Relaxed surfaces of LaPd3Si2 (C2/m)

Miller indices refer to the conventional cell with roughly a = 16.6 Å, b = 4.1 Å, c = 10.1 Å, beta = 108.6°. A slab's termination, or an adsorbate's site, needn't be the most stable one. Unless it was free, the lattice is the bulk crystal's, which may come from another functional.

A (11-3) slab (12 La, 36 Pd and 24 Si atoms), relaxed in RPBE:
72
Lattice="8.5852 0 0 2.4824 14.7681 0 0 0 25.0105" pbc="T T F"
Si 2.162 10.459 7.824
Si 5.949 5.701 8.263
La 3.148 7.265 8.374
Pd 6.567 0.106 8.513
Pd 2.372 2.031 8.524
Si 1.802 4.401 8.53
Pd 8.79 11.803 8.532
Pd 2.83 12.723 8.469
La 7.576 3.034 8.628
Pd 4.445 10.283 8.606
Pd 8.456 6.075 8.731
Pd 9.022 8.994 8.696
Pd 6.303 8.006 8.778
La 5.948 13.444 8.813
Si 0.702 0.303 9.097
Si 4.744 1.701 9.184
Pd 4.174 4.267 9.22
Si 6.924 10.446 9.204
Si 9.737 13.411 10.266
Si 4.881 8.77 10.594
Si 9.471 7.486 10.654
Pd 1.456 5.03 10.875
La 2.177 10.427 10.924
Pd 5.248 0.151 11.095
Pd 7.933 1.016 11.098
Pd 3.563 13.476 11.147
Pd 5.681 3.042 11.218
Pd 7.596 9.159 11.228
Pd 5.341 11.127 11.227
La 6.673 6.099 11.315
Pd 7.968 12.041 11.257
La 2.43 1.789 11.472
Si 3.781 4.738 11.753
Pd 3.13 7.339 11.77
Si 8.295 3.353 11.858
Si 5.931 13.568 11.959
Si 6.305 1.606 13.051
Pd 9.106 7.835 13.241
Si 3.941 11.82 13.153
Si 8.454 10.435 13.257
La 9.805 13.384 13.539
La 5.563 9.074 13.696
Pd 4.268 3.132 13.753
Pd 6.895 4.047 13.783
Pd 4.639 6.014 13.782
Pd 6.555 12.132 13.793
Pd 4.505 0.254 13.916
Pd 8.673 1.697 13.863
Pd 4.302 14.157 13.912
La 1.473 4.746 14.086
Pd 2.195 10.144 14.136
Si 7.354 6.403 14.417
Si 2.764 7.687 14.356
Si 2.499 1.763 14.744
Si 5.311 4.727 15.807
Pd 8.062 10.906 15.791
Si 7.491 13.472 15.827
Si 0.466 0.102 15.913
La 6.288 1.729 16.198
Pd 5.932 7.167 16.233
Pd 3.214 6.179 16.315
Pd 3.78 9.098 16.279
Pd 7.79 4.89 16.405
La 4.659 12.139 16.383
Pd 3.186 0.299 16.497
Pd 0.821 2.45 16.542
Pd 3.445 3.37 16.479
Si 1.848 10.772 16.481
Pd 9.864 13.142 16.486
La 9.087 7.908 16.636
Si 6.287 9.472 16.748
Si 1.488 4.714 17.187

A (11-3) slab with O added as an adsorbate (12 La, 1 O, 36 Pd and 24 Si atoms), relaxed in RPBE with the first 36 atoms held:
73
Lattice="8.5852 0 0 2.4824 14.7681 0 0 0 25.0105" pbc="T T F"
Si 2.162 10.459 6.574
Si 5.949 5.701 7.013
La 3.148 7.265 7.124
Pd 2.83 12.723 7.219
Pd 6.567 0.106 7.263
Pd 2.372 2.031 7.274
Si 1.802 4.401 7.28
Pd 8.79 11.803 7.282
La 7.576 3.034 7.378
Pd 9.022 8.994 7.446
Pd 4.445 10.283 7.356
Pd 8.456 6.075 7.481
Pd 6.303 8.006 7.528
La 5.948 13.444 7.563
Si 0.702 0.303 7.847
Si 4.744 1.701 7.934
Pd 4.174 4.267 7.97
Si 6.924 10.446 7.954
Si 9.737 13.411 9.016
Si 4.881 8.77 9.344
Si 9.471 7.486 9.404
Pd 1.456 5.03 9.625
La 2.177 10.427 9.674
Pd 5.248 0.151 9.845
Pd 7.933 1.016 9.848
Pd 3.563 13.476 9.897
Pd 5.681 3.042 9.968
Pd 7.596 9.159 9.978
Pd 5.341 11.127 9.977
Pd 7.968 12.041 10.007
La 6.673 6.099 10.065
La 2.43 1.789 10.222
Si 3.781 4.738 10.503
Pd 3.13 7.339 10.52
Si 8.295 3.353 10.608
Si 5.931 13.568 10.709
Si 6.308 1.61 11.801
Si 3.952 11.822 11.911
Pd 9.064 7.867 12.034
Si 8.449 10.449 11.96
La 9.811 13.396 12.27
Pd 4.262 3.142 12.493
Pd 6.895 4.039 12.543
Pd 4.655 6.023 12.54
La 5.576 9.082 12.474
Pd 8.676 1.689 12.605
Pd 6.514 12.139 12.569
Pd 4.505 0.265 12.654
Pd 4.298 14.153 12.671
La 1.455 4.743 12.826
Pd 2.217 10.153 12.825
Si 2.764 7.671 13.069
Si 7.325 6.402 13.171
Si 2.493 1.769 13.487
Pd 8.108 10.873 14.437
Si 7.485 13.479 14.546
Si 0.446 0.11 14.648
Si 5.334 4.766 14.575
La 6.282 1.741 14.944
Pd 3.222 6.15 15.043
Pd 3.655 9.001 14.972
Pd 5.944 7.23 15.054
Pd 3.179 0.283 15.229
Pd 3.467 3.361 15.215
Pd 7.789 4.91 15.169
Si 1.809 10.758 15.179
Pd 9.848 13.143 15.232
Pd 0.819 2.456 15.282
La 4.638 12.123 15.338
La 9.144 7.827 15.375
Si 6.411 9.528 15.598
Si 1.501 4.699 15.93
O 5.64 10.536 16.645

A (11-3) slab with O added as an adsorbate (12 La, 1 O, 36 Pd and 24 Si atoms), relaxed in RPBE with the first 36 atoms held:
73
Lattice="8.5852 0 0 2.4824 14.7681 0 0 0 25.0105" pbc="T T F"
Si 2.162 10.459 6.574
Si 5.949 5.701 7.013
La 3.148 7.265 7.124
Pd 2.83 12.723 7.219
Pd 6.567 0.106 7.263
Pd 2.372 2.031 7.274
Si 1.802 4.401 7.28
Pd 8.79 11.803 7.282
La 7.576 3.034 7.378
Pd 9.022 8.994 7.446
Pd 4.445 10.283 7.356
Pd 8.456 6.075 7.481
Pd 6.303 8.006 7.528
La 5.948 13.444 7.563
Si 0.702 0.303 7.847
Si 4.744 1.701 7.934
Pd 4.174 4.267 7.97
Si 6.924 10.446 7.954
Si 9.737 13.411 9.016
Si 4.881 8.77 9.344
Si 9.471 7.486 9.404
Pd 1.456 5.03 9.625
La 2.177 10.427 9.674
Pd 5.248 0.151 9.845
Pd 7.933 1.016 9.848
Pd 3.563 13.476 9.897
Pd 5.681 3.042 9.968
Pd 7.596 9.159 9.978
Pd 5.341 11.127 9.977
Pd 7.968 12.041 10.007
La 6.673 6.099 10.065
La 2.43 1.789 10.222
Si 3.781 4.738 10.503
Pd 3.13 7.339 10.52
Si 8.295 3.353 10.608
Si 5.931 13.568 10.709
Si 6.271 1.593 11.806
Si 3.943 11.816 11.903
Pd 9.102 7.855 12.003
Si 8.474 10.441 11.956
La 9.815 13.397 12.289
La 5.571 9.079 12.432
Pd 4.269 3.121 12.5
Pd 6.889 4.051 12.529
Pd 4.635 6.01 12.532
Pd 8.662 1.707 12.589
Pd 6.56 12.127 12.562
Pd 4.306 14.156 12.646
Pd 4.52 0.224 12.781
La 1.472 4.779 12.825
Pd 2.218 10.137 12.875
Si 2.771 7.704 13.11
Si 7.36 6.414 13.158
Si 2.464 1.794 13.409
Pd 8.169 10.774 14.42
Si 5.304 4.729 14.563
Si 7.625 13.3 14.578
Si 0.473 0.131 14.658
La 6.315 1.76 14.925
Pd 5.943 7.146 14.979
Pd 3.834 9.094 15.028
Pd 7.78 4.896 15.141
Pd 3.213 6.196 15.061
Pd 3.423 3.405 15.225
Si 1.909 10.695 15.248
La 4.742 12.174 15.19
Pd 9.98 13.071 15.213
Pd 2.881 0.558 15.307
Pd 0.768 2.519 15.271
La 9.101 7.86 15.453
Si 6.345 9.439 15.466
Si 1.477 4.745 15.941
O 6.563 13.428 15.881

A (11-3) slab with CO added as an adsorbate (1 C, 12 La, 1 O, 36 Pd and 24 Si atoms), relaxed in RPBE with the first 36 atoms held:
74
Lattice="8.5852 0 0 2.4824 14.7681 0 0 0 25.0105" pbc="T T F"
Si 2.162 10.459 6.574
Si 5.949 5.701 7.013
La 3.148 7.265 7.124
Pd 2.83 12.723 7.219
Pd 6.567 0.106 7.263
Pd 2.372 2.031 7.274
Si 1.802 4.401 7.28
Pd 8.79 11.803 7.282
La 7.576 3.034 7.378
Pd 9.022 8.994 7.446
Pd 4.445 10.283 7.356
Pd 8.456 6.075 7.481
Pd 6.303 8.006 7.528
La 5.948 13.444 7.563
Si 0.702 0.303 7.847
Si 4.744 1.701 7.934
Pd 4.174 4.267 7.97
Si 6.924 10.446 7.954
Si 9.737 13.411 9.016
Si 4.881 8.77 9.344
Si 9.471 7.486 9.404
Pd 1.456 5.03 9.625
La 2.177 10.427 9.674
Pd 5.248 0.151 9.845
Pd 7.933 1.016 9.848
Pd 3.563 13.476 9.897
Pd 5.681 3.042 9.968
Pd 7.596 9.159 9.978
Pd 5.341 11.127 9.977
Pd 7.968 12.041 10.007
La 6.673 6.099 10.065
La 2.43 1.789 10.222
Si 3.781 4.738 10.503
Pd 3.13 7.339 10.52
Si 8.295 3.353 10.608
Si 5.931 13.568 10.709
Si 6.295 1.594 11.798
Si 3.948 11.818 11.911
Pd 9.104 7.832 11.991
Si 8.464 10.425 12.001
La 9.833 13.383 12.252
La 5.563 9.068 12.443
Pd 4.272 3.132 12.489
Pd 6.891 4.053 12.525
Pd 4.633 6.013 12.534
Pd 6.569 12.106 12.526
Pd 8.675 1.693 12.595
Pd 4.496 0.261 12.732
La 1.473 4.746 12.83
Pd 4.347 14.111 12.763
Pd 2.189 10.146 12.9
Si 2.76 7.685 13.108
Si 7.358 6.405 13.167
Si 2.496 1.772 13.485
Pd 8.069 10.888 14.542
Si 7.555 13.409 14.477
Si 0.406 0.099 14.62
Si 5.31 4.725 14.552
La 6.307 1.746 14.929
Pd 5.928 7.152 14.984
Pd 3.783 9.071 15.031
Pd 3.208 6.164 15.064
La 4.648 12.095 15.147
Pd 3.444 3.366 15.207
Pd 7.787 4.882 15.15
Pd 9.865 13.115 15.231
Pd 0.809 2.452 15.264
Si 1.853 10.742 15.258
Pd 3.17 0.25 15.352
La 9.088 7.894 15.392
Si 6.291 9.45 15.495
Si 1.48 4.703 15.935
C 5.806 14.743 17.25
O 5.927 14.725 18.404

A (11-3) slab with CO added as an adsorbate (1 C, 12 La, 1 O, 36 Pd and 24 Si atoms), relaxed in RPBE with the first 36 atoms held:
74
Lattice="8.5852 0 0 2.4824 14.7681 0 0 0 25.0105" pbc="T T F"
Si 2.162 10.459 6.574
Si 5.949 5.701 7.013
La 3.148 7.265 7.124
Pd 2.83 12.723 7.219
Pd 6.567 0.106 7.263
Pd 2.372 2.031 7.274
Si 1.802 4.401 7.28
Pd 8.79 11.803 7.282
La 7.576 3.034 7.378
Pd 9.022 8.994 7.446
Pd 4.445 10.283 7.356
Pd 8.456 6.075 7.481
Pd 6.303 8.006 7.528
La 5.948 13.444 7.563
Si 0.702 0.303 7.847
Si 4.744 1.701 7.934
Pd 4.174 4.267 7.97
Si 6.924 10.446 7.954
Si 9.737 13.411 9.016
Si 4.881 8.77 9.344
Si 9.471 7.486 9.404
Pd 1.456 5.03 9.625
La 2.177 10.427 9.674
Pd 5.248 0.151 9.845
Pd 7.933 1.016 9.848
Pd 3.563 13.476 9.897
Pd 5.681 3.042 9.968
Pd 7.596 9.159 9.978
Pd 5.341 11.127 9.977
Pd 7.968 12.041 10.007
La 6.673 6.099 10.065
La 2.43 1.789 10.222
Si 3.781 4.738 10.503
Pd 3.13 7.339 10.52
Si 8.295 3.353 10.608
Si 5.931 13.568 10.709
Si 6.304 1.605 11.802
Si 3.948 11.822 11.907
Pd 9.09 7.861 12.024
Si 8.442 10.442 11.997
La 9.802 13.381 12.288
Pd 4.273 3.151 12.49
Pd 6.905 4.04 12.527
Pd 4.669 6.038 12.546
La 5.585 9.089 12.49
Pd 6.551 12.142 12.541
Pd 8.674 1.707 12.611
Pd 4.29 14.174 12.649
Pd 4.501 0.266 12.662
La 1.473 4.756 12.829
Pd 2.195 10.143 12.859
Si 2.787 7.683 13.09
Si 7.345 6.395 13.201
Si 2.508 1.779 13.474
Si 5.359 4.735 14.533
Pd 8.069 10.915 14.529
Si 0.433 0.121 14.637
Si 7.478 13.477 14.573
La 6.29 1.734 14.949
Pd 3.711 9.116 15.03
Pd 7.84 4.841 15.141
Pd 3.232 6.165 15.057
Pd 5.946 7.153 15.08
La 4.606 12.224 15.105
Pd 3.187 0.317 15.241
Pd 3.496 3.367 15.218
Si 1.838 10.817 15.178
Pd 9.84 13.169 15.249
Pd 0.869 2.429 15.3
La 9.169 7.869 15.467
Si 6.167 9.602 15.631
Si 1.537 4.682 15.931
C 6.779 8.286 16.728
O 7.603 7.823 17.525

A (11-3) slab with CO added as an adsorbate (1 C, 12 La, 1 O, 36 Pd and 24 Si atoms), relaxed in RPBE with the first 36 atoms held:
74
Lattice="8.5852 0 0 2.4824 14.7681 0 0 0 25.0105" pbc="T T F"
Si 2.162 10.459 6.574
Si 5.949 5.701 7.013
La 3.148 7.265 7.124
Pd 2.83 12.723 7.219
Pd 6.567 0.106 7.263
Pd 2.372 2.031 7.274
Si 1.802 4.401 7.28
Pd 8.79 11.803 7.282
La 7.576 3.034 7.378
Pd 9.022 8.994 7.446
Pd 4.445 10.283 7.356
Pd 8.456 6.075 7.481
Pd 6.303 8.006 7.528
La 5.948 13.444 7.563
Si 0.702 0.303 7.847
Si 4.744 1.701 7.934
Pd 4.174 4.267 7.97
Si 6.924 10.446 7.954
Si 9.737 13.411 9.016
Si 4.881 8.77 9.344
Si 9.471 7.486 9.404
Pd 1.456 5.03 9.625
La 2.177 10.427 9.674
Pd 5.248 0.151 9.845
Pd 7.933 1.016 9.848
Pd 3.563 13.476 9.897
Pd 5.681 3.042 9.968
Pd 7.596 9.159 9.978
Pd 5.341 11.127 9.977
Pd 7.968 12.041 10.007
La 6.673 6.099 10.065
La 2.43 1.789 10.222
Si 3.781 4.738 10.503
Pd 3.13 7.339 10.52
Si 8.295 3.353 10.608
Si 5.931 13.568 10.709
Si 6.289 1.602 11.804
Si 3.938 11.817 11.905
Pd 9.101 7.829 11.992
Si 8.455 10.44 12.002
La 9.81 13.388 12.287
La 5.56 9.071 12.443
Pd 4.239 3.135 12.543
Pd 6.873 4.04 12.53
Pd 4.642 6.007 12.53
Pd 6.55 12.131 12.546
Pd 8.668 1.689 12.586
Pd 4.492 0.262 12.665
Pd 4.326 14.146 12.688
La 1.457 4.752 12.826
Pd 2.198 10.128 12.878
Si 2.765 7.674 13.112
Si 7.341 6.409 13.165
Si 2.451 1.771 13.447
Pd 8.061 10.901 14.537
Si 5.292 4.7 14.57
Si 7.498 13.475 14.567
Si 0.51 0.081 14.666
La 6.355 1.718 14.944
Pd 3.223 6.113 15.045
Pd 5.924 7.159 14.985
Pd 3.772 9.071 15.033
Pd 7.776 4.898 15.145
Pd 0.789 2.472 15.248
Si 1.855 10.779 15.211
La 4.678 12.133 15.151
Pd 9.869 13.144 15.228
Pd 3.247 0.395 15.317
Pd 3.481 3.277 15.415
La 9.093 7.915 15.383
Si 6.294 9.459 15.493
Si 1.472 4.717 15.905
C 3.972 1.72 16.778
O 4.124 1.647 17.949
